Relaxed surfaces of TaMnIr2 (P4/mmm)

Miller indices refer to the conventional cell with roughly a = 3.9 Å, c = 3.8 Å. A slab's termination, or an adsorbate's site, needn't be the most stable one. Unless it was free, the lattice is the bulk crystal's, which may come from another functional.

A (212) slab (36 Ir, 18 Mn and 18 Ta atoms), relaxed in r2SCAN with the first 32 atoms held:
72
Lattice="8.8524 0 0 2.9883 10.4458 0 0 0 25.788" pbc="T T F"
Ir 6.266 2.592 10.652
Mn 7.013 5.203 10.652
Ir 7.76 7.815 10.652
Mn 8.507 10.426 10.652
Ta 3.679 2.065 11.293
Ir 4.426 4.677 11.293
Ta 5.173 7.288 11.293
Ir 5.92 9.9 11.293
Ir 1.092 1.539 11.933
Mn 1.84 4.151 11.933
Ir 2.587 6.762 11.933
Mn 3.334 9.374 11.933
Ta 7.358 1.013 12.574
Ir 8.105 3.624 12.574
Ta 8.852 6.236 12.574
Ir 9.599 8.847 12.574
Ir 4.772 0.487 13.214
Mn 5.519 3.098 13.214
Ir 6.266 5.71 13.214
Mn 7.013 8.321 13.214
Ir 2.932 2.572 13.855
Ta 3.679 5.183 13.855
Ir 4.426 7.795 13.855
Ta 5.173 10.406 13.855
Mn 9.198 2.046 14.495
Ir 9.945 4.657 14.495
Mn 10.692 7.269 14.495
Ir 11.439 9.88 14.495
Ir 6.611 1.519 15.136
Ta 7.358 4.131 15.136
Ir 8.105 6.742 15.136
Ta 8.852 9.354 15.136
Ta 10.131 5.01 7.577
Ta 11.626 10.233 7.577
Ir 9.379 2.436 7.652
Ir 10.873 7.659 7.652
Mn 6.828 1.974 7.939
Mn 8.322 7.197 7.939
Ir 7.655 4.582 8.205
Ir 9.149 9.805 8.205
Ta 5.098 4.063 8.794
Ta 6.592 9.286 8.794
Ir 4.36 1.47 8.862
Ir 5.854 6.693 8.862
Mn 1.833 0.978 9.285
Ir 2.589 3.631 9.29
Mn 3.328 6.201 9.285
Ir 4.083 8.854 9.29
Ir 8.125 0.51 9.982
Ta 8.819 3.112 9.995
Ir 9.619 5.733 9.982
Ta 10.313 8.335 9.995
Ir 4.798 3.62 15.724
Ir 6.292 8.842 15.724
Mn 4.031 1.052 15.773
Mn 5.525 6.275 15.773
Ir 1.453 0.486 16.359
Ir 2.947 5.709 16.359
Ta 2.214 3.123 16.497
Ta 3.708 8.346 16.497
Ir 8.544 2.682 16.937
Ir 10.038 7.905 16.937
Mn 7.837 0.068 17.231
Mn 9.331 5.29 17.231
Ir 6.746 4.768 17.529
Ir 8.241 9.991 17.529
Ta 5.982 2.246 17.62
Ta 7.476 7.469 17.62
Ir 3.536 1.766 18.154
Ir 5.031 6.989 18.154
Mn 4.165 4.449 18.35
Mn 5.659 9.672 18.35
